Relaxed structures from a DFT study of these cases:
- the reaction O-[C4H12NSi]* + MoO2Cl2 → O-MoOCl2(O[C4H12NSi])* at a full inhibitor layer of bis(dimethylamino)dimethylsilane (bound by SiMe2(NMe2)2 + H* → SiC4H12N* + C2H7N; 2.0 per nm²), less one molecule per cell, on amorphous TiO2 with 4.1 OH per nm²
- the reaction O-H* + MoO2Cl2 → O-MoO2Cl* + HCl at a full inhibitor layer of bis(dimethylamino)dimethylsilane (bound by SiMe2(NMe2)2 + H* → SiC4H12N* + C2H7N; 2.0 per nm²), less one molecule per cell, on amorphous TiO2 with 4.1 OH per nm²
- MoO2Cl2 adsorbed on a full inhibitor layer of bis(dimethylamino)dimethylsilane (bound by SiMe2(NMe2)2 + H* → SiC4H12N* + C2H7N; 2.0 per nm²) on amorphous TiO2 with 4.1 OH per nm²
- the reaction O-H* + MoO2Cl2 → O-MoO2Cl* + HCl at a full inhibitor layer of bis(dimethylamino)dimethylsilane (bound by SiMe2(NMe2)2 + H* → SiC4H12N* + C2H7N; 2.0 per nm²) on amorphous TiO2 with 4.1 OH per nm²
- the reaction O-[C4H12NSi]* + MoO2Cl2 → O-MoOCl2(O[C4H12NSi])* at a full inhibitor layer of bis(dimethylamino)dimethylsilane (bound by SiMe2(NMe2)2 + H* → SiC4H12N* + C2H7N; 2.0 per nm²) on amorphous TiO2 with 4.1 OH per nm²
- MoO2Cl2 adsorbed on a full inhibitor layer of bis(dimethylamino)dimethylsilane (bound by SiMe2(NMe2)2 + H* → SiC4H12N* + C2H7N; 2.0 per nm²), less one molecule per cell, on amorphous TiO2 with 4.1 OH per nm²

They can include metastable forms and reference structures, such as a clean host or a free molecule. Learned potentials proposed many of the starting structures, and made any amorphous part.

A slab (C8Cl2H28MoN2O77Si2Ti36), relaxed in r2SCAN+rVV10 with the first 47 atoms held:
156
Lattice="13 0 0 -6.5 11.2583 0 0 0 27.5" pbc="T T F"
O 7.145 3.862 6
O -3.152 5.491 6.403
O 4.19 3.112 6.476
O 3.922 0.177 6.751
Ti 8.773 4.061 6.781
O -2.293 8.465 6.923
O 9.6 2.466 7.042
Ti 5.65 3.967 7.069
Ti -2.344 6.75 7.476
Ti 3.905 1.723 7.724
O 5.365 5.664 7.66
Ti -2.189 10.043 7.885
O -0.652 6.258 7.987
Ti 9.406 1.253 8.396
O 8.118 4.448 8.43
O 4.618 8.38 8.356
O 4.009 11.092 8.418
O 5.609 2.754 8.466
O 7.615 0.843 8.588
O 2.293 1.978 8.579
O -0.467 9.516 8.633
O -3.709 9.711 8.83
Ti 5.281 6.845 9.042
O 4.681 0.531 9.054
O -3.212 6.684 9.059
O 7.301 7.459 9.077
O 1.489 4.777 9.332
O 6.505 10.214 9.357
Ti 4.756 9.804 9.48
Ti 6.247 1.338 9.596
Ti 8.244 5.801 9.605
Ti 0.101 5.889 9.558
Ti -5.105 9.102 9.731
O 9.809 2.031 9.945
O 3.756 6.204 9.909
Ti 1.299 1.832 10.098
Ti 0.307 9.35 10.187
O 2.165 9.78 10.227
O -0.526 1.768 10.281
O 6.402 5.481 10.282
O 0.693 7.411 10.531
Ti 2.87 4.807 10.566
O -1.097 5.112 10.661
O 4.293 3.589 10.766
O 5.373 8.192 10.752
O -0.17 11.157 10.923
O 1.778 0.325 10.963
O 6.778 2.584 11.084
Ti 10.989 1.415 11.196
O 8.895 5.031 11.153
O 1.806 3.087 11.332
O -1.364 8.971 11.313
O 4.397 10.719 11.266
Ti 5.801 4.265 11.447
O -4.418 8.728 11.415
Ti -2.457 4.939 11.827
Ti 2.679 10.112 11.95
O 8.784 0.701 12.148
O 10.689 3.046 12.147
O 1.954 5.51 12.105
Ti 1.497 7.302 12.311
Ti -2.871 8.568 12.293
O 4.675 5.6 12.362
Ti 5.074 7.52 12.371
O 3.126 8.121 12.356
O 0.95 9.328 12.426
O -2.459 6.762 12.496
Ti 2.168 0.097 12.727
Ti 7.451 1.794 12.654
Ti -0.741 10.356 12.694
O -2.706 10.556 12.747
O 6.807 7.001 12.969
O 11.932 1.199 13.094
Ti 1.858 3.425 13.195
O 6.275 3.922 13.36
O 6.238 0.738 13.461
O 5.455 8.97 13.522
O 2.163 1.673 13.565
O -5.588 10.348 13.566
O -2.208 4.755 13.778
Ti -1.467 2.997 13.874
O 0.253 3.684 13.943
H 0.217 5.935 13.945
O 0.475 6.869 13.868
O -3.789 8.203 14.015
Ti 7.311 8.37 14.005
O 3.521 10.527 14.007
Ti 5.463 10.832 13.97
O 8.35 2.607 14.091
O -1.04 9.221 14.105
O 3.223 4.058 14.241
Ti 4.751 4.967 14.183
Ti -2.981 6.438 14.376
O 4.333 6.715 14.624
H 7.064 0.342 14.959
Ti 7.45 4.15 15.042
O 8.485 5.583 14.971
O 1.482 8.838 15.316
O 10.754 2.423 15.374
Ti -0.297 8.181 15.446
H -2.961 10.308 15.388
O 7.848 0.319 15.542
O -1.787 6.943 15.512
Ti 2.715 10.059 15.591
H 2.952 0.709 15.652
O 5.847 4.745 15.733
O 6.759 7.997 15.685
O 5.922 11.139 15.656
Ti 9.026 1.859 15.759
H 1.343 2.29 16.111
H 2.117 5.804 16.075
Ti 5.028 7.589 16.065
C -3.341 11.014 16.136
H -0.072 4.769 16.255
O 4.034 9.035 16.395
O 8.123 3.174 16.499
O 9.768 0.35 16.831
N -4.528 10.483 16.788
Si 0.513 0.094 16.943
H -3.773 8.517 16.875
H -2.536 11.172 16.864
H 10.723 0.323 16.98
C 0.81 1.922 16.99
H -0.148 2.444 17.04
C 1.903 6.351 16.999
H 2.463 7.279 16.993
O -0.646 8.969 17.049
N 0.465 6.626 17.09
C -0.243 5.336 17.174
H -1.312 5.479 17.297
Cl 4.446 2.799 17.445
O 4.897 6.516 17.542
C -4.225 9.27 17.53
H 1.396 2.194 17.871
H 2.232 5.746 17.851
H 0.147 4.751 18.013
H 7.879 8.836 17.969
Mo 5.31 4.813 18.16
Si -0.069 7.928 18.203
H -3.505 9.482 18.331
H 5.658 9.786 18.361
O 6.951 4.72 18.493
H 2.149 9.042 18.456
C 6.104 10.776 18.464
H 11.802 0.208 18.741
H -2.306 7.04 18.767
C 1.361 8.67 19.115
C -1.424 7.36 19.323
H -6.204 10.752 19.31
O 4.554 4.843 19.689
H 1.011 9.512 19.718
H 1.808 7.935 19.789
H -1.092 6.533 19.954
H -1.723 8.18 19.981
H 2.929 4.874 20.244
Cl 1.651 4.913 20.554

A slab (C8ClH27MoN2O77Si2Ti36), relaxed in r2SCAN+rVV10 with the first 47 atoms held:
154
Lattice="13 0 0 -6.5 11.2583 0 0 0 27.5" pbc="T T F"
O 7.145 3.862 6
O -3.152 5.491 6.403
O 4.19 3.112 6.476
O 3.922 0.177 6.751
Ti 8.773 4.061 6.781
O -2.293 8.465 6.923
O 9.6 2.466 7.042
Ti 5.65 3.967 7.069
Ti -2.344 6.75 7.476
Ti 3.905 1.723 7.724
O 5.365 5.664 7.66
Ti -2.189 10.043 7.885
O -0.652 6.258 7.987
Ti 9.406 1.253 8.396
O 8.118 4.448 8.43
O 4.618 8.38 8.356
O 4.009 11.092 8.418
O 5.609 2.754 8.466
O 7.615 0.843 8.588
O 2.293 1.978 8.579
O -0.467 9.516 8.633
O -3.709 9.711 8.83
Ti 5.281 6.845 9.042
O 4.681 0.531 9.054
O -3.212 6.684 9.059
O 7.301 7.459 9.077
O 1.489 4.777 9.332
O 6.505 10.214 9.357
Ti 4.756 9.804 9.48
Ti 6.247 1.338 9.596
Ti 8.244 5.801 9.605
Ti 0.101 5.889 9.558
Ti -5.105 9.102 9.731
O 9.809 2.031 9.945
O 3.756 6.204 9.909
Ti 1.299 1.832 10.098
Ti 0.307 9.35 10.187
O 2.165 9.78 10.227
O -0.526 1.768 10.281
O 6.402 5.481 10.282
O 0.693 7.411 10.531
Ti 2.87 4.807 10.566
O -1.097 5.112 10.661
O 4.293 3.589 10.766
O 5.373 8.192 10.752
O -0.17 11.157 10.923
O 1.778 0.325 10.963
O 6.779 2.583 11.078
Ti 10.989 1.417 11.196
O 8.895 5.031 11.154
O 1.806 3.086 11.333
O -1.365 8.973 11.313
O 4.395 10.721 11.267
Ti 5.802 4.264 11.447
O -4.414 8.729 11.415
Ti -2.457 4.94 11.827
Ti 2.675 10.122 11.951
O 8.776 0.707 12.148
O 10.692 3.047 12.147
O 1.955 5.509 12.107
Ti 1.501 7.302 12.31
Ti -2.869 8.57 12.298
O 4.679 5.601 12.365
Ti 5.073 7.518 12.369
O 3.125 8.122 12.356
O 0.948 9.332 12.427
O -2.458 6.764 12.497
Ti 2.164 0.097 12.727
Ti 7.446 1.808 12.658
Ti -0.742 10.365 12.683
O -2.705 10.561 12.75
O 6.808 7.001 12.971
O 11.931 1.199 13.095
Ti 1.858 3.427 13.198
O 6.283 3.908 13.347
O 6.236 0.742 13.46
O 5.453 8.968 13.52
O 2.151 1.671 13.566
O -5.59 10.345 13.565
O -2.21 4.755 13.777
Ti -1.465 2.999 13.876
O 0.487 6.872 13.876
O 0.253 3.687 13.953
H 0.224 5.939 13.952
O -3.787 8.205 14.022
Ti 7.31 8.367 14.009
O 3.517 10.526 14.002
Ti 5.461 10.829 13.963
O 8.356 2.609 14.096
O -1.046 9.216 14.096
O 3.225 4.045 14.243
Ti 4.754 4.961 14.187
Ti -2.977 6.438 14.378
O 4.321 6.706 14.638
H 7.066 0.345 14.961
Ti 7.453 4.156 15.046
O 8.493 5.59 14.976
O 1.473 8.843 15.332
O 10.76 2.427 15.379
Ti -0.305 8.189 15.43
H -2.927 10.39 15.391
O 7.848 0.323 15.544
O -1.768 6.927 15.513
Ti 2.717 10.061 15.589
H 2.93 0.767 15.668
O 5.856 4.75 15.705
O 6.75 7.995 15.687
O 5.916 11.136 15.652
Ti 9.028 1.865 15.76
H 1.29 2.3 16.129
Ti 5.023 7.579 16.076
C -3.341 11.072 16.143
H 0.003 4.78 16.348
H 2.175 5.839 16.259
O 4.035 9.036 16.385
O 8.127 3.175 16.505
O 9.774 0.349 16.827
H -3.721 8.547 16.83
N -4.523 10.495 16.765
Si 0.506 0.08 16.938
H -2.553 11.243 16.887
H 10.731 0.32 16.957
C 0.781 1.912 17.014
O -0.696 9 17.022
H -0.183 2.421 17.089
C 1.908 6.427 17.144
H 2.448 7.368 17.112
C -0.22 5.367 17.244
N 0.462 6.667 17.161
H -1.297 5.488 17.314
C -4.197 9.279 17.492
O 4.903 6.568 17.597
Cl 4.346 2.993 17.687
H 1.384 2.177 17.885
H -5.086 8.817 17.917
H 2.226 5.873 18.036
H 0.139 4.801 18.112
Si -0.144 7.991 18.205
H -3.487 9.497 18.302
H 5.697 9.724 18.344
Mo 5.347 4.94 18.376
O 7.017 4.8 18.529
H 2.034 9.162 18.512
C 6.113 10.726 18.455
H 11.788 0.13 18.735
H -2.376 7.058 18.726
C 1.238 8.78 19.155
C -1.518 7.412 19.301
H 6.806 10.715 19.3
H 0.848 9.623 19.73
O 4.763 5.085 19.949
H 1.694 8.078 19.858
H -1.857 8.236 19.933
H -1.191 6.604 19.96

A slab (C8H28N2O75Si2Ti36), relaxed in r2SCAN+rVV10 with the first 47 atoms held:
151
Lattice="13 0 0 -6.5 11.2583 0 0 0 27.5" pbc="T T F"
O 7.145 3.862 6
O -3.152 5.491 6.403
O 4.19 3.112 6.476
O 3.922 0.177 6.751
Ti 8.773 4.061 6.781
O -2.293 8.465 6.923
O 9.6 2.466 7.042
Ti 5.65 3.967 7.069
Ti -2.344 6.75 7.476
Ti 3.905 1.723 7.724
O 5.365 5.664 7.66
Ti -2.189 10.043 7.885
O -0.652 6.258 7.987
Ti 9.406 1.253 8.396
O 8.118 4.448 8.43
O 4.618 8.38 8.356
O 4.009 11.092 8.418
O 5.609 2.754 8.466
O 7.615 0.843 8.588
O 2.293 1.978 8.579
O -0.467 9.516 8.633
O -3.709 9.711 8.83
Ti 5.281 6.845 9.042
O 4.681 0.531 9.054
O -3.212 6.684 9.059
O 7.301 7.459 9.077
O 1.489 4.777 9.332
O 6.505 10.214 9.357
Ti 4.756 9.804 9.48
Ti 6.247 1.338 9.596
Ti 8.244 5.801 9.605
Ti 0.101 5.889 9.558
Ti -5.105 9.102 9.731
O 9.809 2.031 9.945
O 3.756 6.204 9.909
Ti 1.299 1.832 10.098
Ti 0.307 9.35 10.187
O 2.165 9.78 10.227
O -0.526 1.768 10.281
O 6.402 5.481 10.282
O 0.693 7.411 10.531
Ti 2.87 4.807 10.566
O -1.097 5.112 10.661
O 4.293 3.589 10.766
O 5.373 8.192 10.752
O -0.17 11.157 10.923
O 1.778 0.325 10.963
O 6.789 2.584 11.065
Ti 10.987 1.419 11.195
O 8.9 5.037 11.155
O 1.805 3.08 11.344
O -1.36 8.978 11.322
O 4.396 10.723 11.272
Ti 5.806 4.261 11.445
O -4.419 8.725 11.421
Ti -2.453 4.942 11.831
Ti 2.666 10.135 11.954
O 1.95 5.512 12.104
O 8.775 0.717 12.159
O 10.688 3.049 12.151
Ti 1.51 7.304 12.31
Ti -2.868 8.566 12.295
O 4.677 5.59 12.369
Ti 5.073 7.505 12.362
O 3.128 8.123 12.36
O 0.952 9.341 12.433
O -2.441 6.764 12.506
Ti 2.174 0.1 12.726
Ti 7.453 1.848 12.668
Ti -0.739 10.383 12.68
O -2.701 10.553 12.761
O 6.81 6.982 12.952
O 11.932 1.197 13.086
Ti 1.866 3.413 13.21
O 6.321 3.895 13.32
O 6.235 0.773 13.438
O 5.471 8.971 13.483
O 2.188 1.662 13.587
O -5.571 10.349 13.573
O -2.205 4.754 13.786
Ti -1.472 2.998 13.881
O 0.517 6.902 13.898
Ti 5.449 10.824 13.934
O 0.253 3.666 13.959
H 0.238 5.975 13.974
O -3.767 8.206 14.02
Ti 7.324 8.359 13.967
O 3.531 10.518 14.019
O 8.38 2.613 14.119
O -1.009 9.258 14.122
O 3.223 4.058 14.246
Ti 4.77 4.959 14.196
Ti -2.959 6.445 14.391
O 4.375 6.701 14.664
H 7.115 0.363 14.867
Ti 7.479 4.147 15.049
O 8.508 5.599 14.996
O 10.781 2.425 15.401
Ti -0.286 8.229 15.441
O 1.499 8.862 15.408
O 7.863 0.335 15.493
O -1.73 6.933 15.51
O 6.794 8.027 15.65
Ti 2.748 10.087 15.638
O 5.893 11.166 15.62
O 5.86 4.66 15.686
Ti 9.045 1.857 15.804
H 1.934 1.771 16.078
Ti 5.065 7.608 16.101
H 2.211 5.928 16.339
H 0.464 2.692 16.371
H 0.023 4.844 16.398
O 4.071 9.064 16.448
O 8.154 3.191 16.542
H -4.361 10.072 16.679
C 1.103 1.907 16.773
O 9.699 0.362 16.89
Si 0.212 0.302 17.003
O -0.722 9.039 17.028
C 1.927 6.489 17.235
N 0.477 6.716 17.238
H 2.462 7.433 17.231
H 10.625 0.369 17.333
C -0.203 5.418 17.301
H -1.281 5.537 17.36
H 5.45 5.725 17.471
C -5.08 10.241 17.485
O 5.072 6.607 17.611
H 1.515 2.257 17.724
H 7.473 9.278 17.723
H -1.217 2.578 18.056
H 2.245 5.915 18.114
N 11.96 0.487 18.232
H 0.148 4.84 18.166
Si -0.172 8.055 18.222
H -4.516 10.589 18.356
H 1.956 9.297 18.553
H -2.404 7.114 18.69
H 5.322 9.699 18.717
C 11.728 1.805 18.822
C 1.176 8.882 19.195
C 5.249 10.671 19.203
H 10.726 1.836 19.262
C -1.58 7.499 19.293
H -0.548 2.041 19.613
H 4.243 10.753 19.625
H 0.754 9.708 19.773
H 1.655 8.191 19.893
H -1.959 8.356 19.857
H -1.285 6.73 20.01
H 5.972 10.712 20.027

A slab (C8Cl2H28MoN2O77Si2Ti36), relaxed in r2SCAN+rVV10 with the first 47 atoms held:
156
Lattice="13 0 0 -6.5 11.2583 0 0 0 27.5" pbc="T T F"
O 7.145 3.862 6
O -3.152 5.491 6.403
O 4.19 3.112 6.476
O 3.922 0.177 6.751
Ti 8.773 4.061 6.781
O -2.293 8.465 6.923
O 9.6 2.466 7.042
Ti 5.65 3.967 7.069
Ti -2.344 6.75 7.476
Ti 3.905 1.723 7.724
O 5.365 5.664 7.66
Ti -2.189 10.043 7.885
O -0.652 6.258 7.987
Ti 9.406 1.253 8.396
O 8.118 4.448 8.43
O 4.618 8.38 8.356
O 4.009 11.092 8.418
O 5.609 2.754 8.466
O 7.615 0.843 8.588
O 2.293 1.978 8.579
O -0.467 9.516 8.633
O -3.709 9.711 8.83
Ti 5.281 6.845 9.042
O 4.681 0.531 9.054
O -3.212 6.684 9.059
O 7.301 7.459 9.077
O 1.489 4.777 9.332
O 6.505 10.214 9.357
Ti 4.756 9.804 9.48
Ti 6.247 1.338 9.596
Ti 8.244 5.801 9.605
Ti 0.101 5.889 9.558
Ti -5.105 9.102 9.731
O 9.809 2.031 9.945
O 3.756 6.204 9.909
Ti 1.299 1.832 10.098
Ti 0.307 9.35 10.187
O 2.165 9.78 10.227
O -0.526 1.768 10.281
O 6.402 5.481 10.282
O 0.693 7.411 10.531
Ti 2.87 4.807 10.566
O -1.097 5.112 10.661
O 4.293 3.589 10.766
O 5.373 8.192 10.752
O -0.17 11.157 10.923
O 1.778 0.325 10.963
O 6.781 2.562 11.076
O 8.895 5.023 11.15
Ti 10.986 1.421 11.203
O -1.399 8.989 11.221
O 1.806 3.082 11.346
O 4.384 10.721 11.281
Ti 5.812 4.254 11.439
O -4.388 8.784 11.426
Ti -2.459 4.945 11.829
Ti 2.663 10.117 11.947
O 1.963 5.524 12.099
O 8.782 0.711 12.161
O 10.675 3.052 12.157
Ti 1.503 7.301 12.299
Ti -2.817 8.582 12.309
O 4.703 5.59 12.368
Ti 5.077 7.518 12.375
O 3.115 8.144 12.371
O 0.923 9.341 12.396
O -2.475 6.763 12.494
Ti -0.75 10.403 12.616
Ti 2.153 0.084 12.724
Ti 7.46 1.821 12.681
O -2.683 10.621 12.739
O 6.81 7.037 12.94
O 11.893 1.192 13.106
Ti 1.861 3.39 13.213
O 6.337 3.876 13.314
O 6.297 0.693 13.479
O 5.412 8.99 13.524
O 2.141 1.644 13.597
O -5.6 10.352 13.579
O -2.203 4.771 13.785
O 0.465 6.861 13.847
O -1.177 9.024 13.846
Ti -1.476 3.004 13.886
O 0.246 3.682 13.948
H 0.172 5.936 13.904
O -3.792 8.204 14.032
Ti 7.32 8.404 13.981
Ti 5.376 10.832 13.996
O 8.346 2.527 14.176
O 3.239 4.029 14.225
Ti 4.786 4.928 14.185
O 3.464 10.579 14.164
Ti -2.974 6.461 14.391
O 4.394 6.675 14.646
O 8.49 5.613 14.943
H 7.08 0.391 14.98
Ti 7.492 4.137 15.052
O 1.377 8.917 15.192
Ti -0.358 8.246 15.28
O 10.769 2.456 15.409
O -1.738 6.95 15.539
O 5.912 11.19 15.65
O 7.695 0.337 15.744
O 5.88 4.654 15.679
O 6.782 8.068 15.667
Ti 2.656 10.052 15.762
Ti 9.059 1.865 15.87
H 1.403 5.584 15.928
H 1.768 2.057 16.076
Ti 5.067 7.584 16.084
H 2.397 7.018 16.159
Cl 4.971 1.39 16.475
H 0.249 2.853 16.512
O 8.248 3.28 16.544
O 3.95 8.957 16.457
O -0.933 9.644 16.453
H -4.217 10.402 16.582
C 1.733 6.323 16.661
O 9.781 0.372 16.845
C 0.967 2.092 16.818
H -0.587 5.294 16.936
Si 0.232 0.403 17.012
N 0.555 7.045 17.202
H 10.697 0.37 17.333
H 5.482 5.68 17.44
H 2.282 5.795 17.448
C -4.936 10.438 17.407
O 5.094 6.56 17.569
H -5.295 9.423 17.567
Mo -0.367 10.962 17.575
C -0.367 6.009 17.729
H 1.417 2.404 17.765
O 1.187 9.742 17.854
H -1.306 6.448 18.053
N 11.972 0.453 18.246
H -1.278 2.546 18.255
H -4.385 10.763 18.295
Si 1 8.226 18.508
H 0.092 5.465 18.566
H 5.495 9.628 18.586
H 3.459 7.811 18.714
Cl 7.45 1.259 18.759
O -1.414 10.715 18.845
C 11.677 1.705 18.947
C 5.289 10.552 19.124
C 2.577 7.748 19.346
H 10.664 1.658 19.358
H -1.362 8.303 19.392
H 4.25 10.514 19.464
H 2.521 6.727 19.734
H -0.625 1.89 19.772
C -0.352 8.195 19.784
H 5.945 10.602 20.001
H 2.714 8.415 20.201
H -0.298 7.255 20.338
H -0.188 9.008 20.495

A slab (C8Cl2H28MoN2O77Si2Ti36), relaxed in r2SCAN+rVV10 with the first 47 atoms held:
156
Lattice="13 0 0 -6.5 11.2583 0 0 0 27.5" pbc="T T F"
O 7.145 3.862 6
O -3.152 5.491 6.403
O 4.19 3.112 6.476
O 3.922 0.177 6.751
Ti 8.773 4.061 6.781
O -2.293 8.465 6.923
O 9.6 2.466 7.042
Ti 5.65 3.967 7.069
Ti -2.344 6.75 7.476
Ti 3.905 1.723 7.724
O 5.365 5.664 7.66
Ti -2.189 10.043 7.885
O -0.652 6.258 7.987
Ti 9.406 1.253 8.396
O 8.118 4.448 8.43
O 4.618 8.38 8.356
O 4.009 11.092 8.418
O 5.609 2.754 8.466
O 7.615 0.843 8.588
O 2.293 1.978 8.579
O -0.467 9.516 8.633
O -3.709 9.711 8.83
Ti 5.281 6.845 9.042
O 4.681 0.531 9.054
O -3.212 6.684 9.059
O 7.301 7.459 9.077
O 1.489 4.777 9.332
O 6.505 10.214 9.357
Ti 4.756 9.804 9.48
Ti 6.247 1.338 9.596
Ti 8.244 5.801 9.605
Ti 0.101 5.889 9.558
Ti -5.105 9.102 9.731
O 9.809 2.031 9.945
O 3.756 6.204 9.909
Ti 1.299 1.832 10.098
Ti 0.307 9.35 10.187
O 2.165 9.78 10.227
O -0.526 1.768 10.281
O 6.402 5.481 10.282
O 0.693 7.411 10.531
Ti 2.87 4.807 10.566
O -1.097 5.112 10.661
O 4.293 3.589 10.766
O 5.373 8.192 10.752
O -0.17 11.157 10.923
O 1.778 0.325 10.963
O 6.782 2.562 11.074
Ti 10.986 1.421 11.204
O 8.894 5.024 11.15
O -1.399 8.99 11.222
O 1.806 3.082 11.346
O 4.382 10.72 11.282
Ti 5.813 4.253 11.438
O -4.387 8.784 11.426
Ti -2.459 4.945 11.829
Ti 2.661 10.118 11.946
O 1.966 5.525 12.099
O 8.782 0.711 12.162
O 10.677 3.052 12.155
Ti 1.505 7.302 12.298
Ti -2.817 8.582 12.309
O 4.709 5.591 12.37
Ti 5.08 7.52 12.377
O 3.116 8.146 12.373
O 0.922 9.341 12.394
O -2.474 6.764 12.494
Ti -0.751 10.405 12.615
Ti 2.153 0.084 12.725
Ti 7.461 1.824 12.682
O -2.682 10.621 12.74
O 6.813 7.045 12.939
O 11.89 1.191 13.107
Ti 1.864 3.39 13.213
O 6.341 3.872 13.312
O 6.298 0.695 13.478
O 5.409 8.994 13.527
O 2.142 1.645 13.599
O -5.597 10.354 13.581
O -2.204 4.771 13.784
O 0.465 6.858 13.845
O -1.175 9.025 13.848
Ti -1.473 3.003 13.884
O 0.248 3.684 13.946
H 0.172 5.932 13.901
O -3.789 8.204 14.034
Ti 7.323 8.412 13.982
Ti 5.359 10.833 14.005
O 8.352 2.528 14.172
O 3.243 4.03 14.224
Ti 4.791 4.926 14.185
O 3.462 10.588 14.186
Ti -2.973 6.46 14.391
O 4.401 6.674 14.647
O 8.492 5.614 14.945
H 7.083 0.396 14.974
Ti 7.498 4.134 15.052
O 1.382 8.914 15.181
Ti -0.352 8.239 15.272
O 10.777 2.457 15.409
O -1.734 6.947 15.539
O 7.691 0.343 15.743
O 5.883 4.646 15.678
O 6.785 8.075 15.668
O 5.912 11.185 15.656
Ti 2.644 10.046 15.792
Ti 9.068 1.862 15.867
H 1.387 5.557 15.936
H 1.774 2.046 16.076
H 2.393 6.99 16.122
Ti 5.072 7.586 16.083
Cl 4.969 1.395 16.473
H 0.258 2.85 16.505
O 8.254 3.277 16.543
O 3.947 8.952 16.465
O -0.923 9.641 16.456
C 1.734 6.309 16.649
H -4.229 10.382 16.6
C 0.973 2.088 16.816
O 9.783 0.38 16.852
Si 0.23 0.403 17.015
H -0.593 5.303 16.956
N 0.567 7.046 17.195
H 10.701 0.382 17.345
H 5.493 5.674 17.424
H 2.293 5.793 17.437
C -4.945 10.435 17.426
O 5.108 6.554 17.562
H -5.31 9.424 17.602
Mo -0.363 10.969 17.562
C -0.36 6.024 17.74
H 1.422 2.403 17.763
O 1.219 9.746 17.813
H -1.292 6.474 18.067
N 11.965 0.465 18.247
H -1.272 2.559 18.25
H -4.391 10.769 18.308
Si 1.032 8.238 18.486
H 0.101 5.483 18.578
H 5.466 9.641 18.593
H 3.489 7.782 18.698
Cl 7.459 1.249 18.763
O -1.405 10.724 18.839
C 11.682 1.722 18.945
C 5.279 10.569 19.131
C 2.605 7.75 19.328
H 10.671 1.682 19.362
H -1.322 8.328 19.397
H 4.244 10.545 19.485
H 2.525 6.74 19.737
H -0.613 1.905 19.765
C -0.307 8.224 19.776
H 5.946 10.613 20
H 2.752 8.432 20.17
H -0.246 7.291 20.341
H -0.133 9.045 20.476
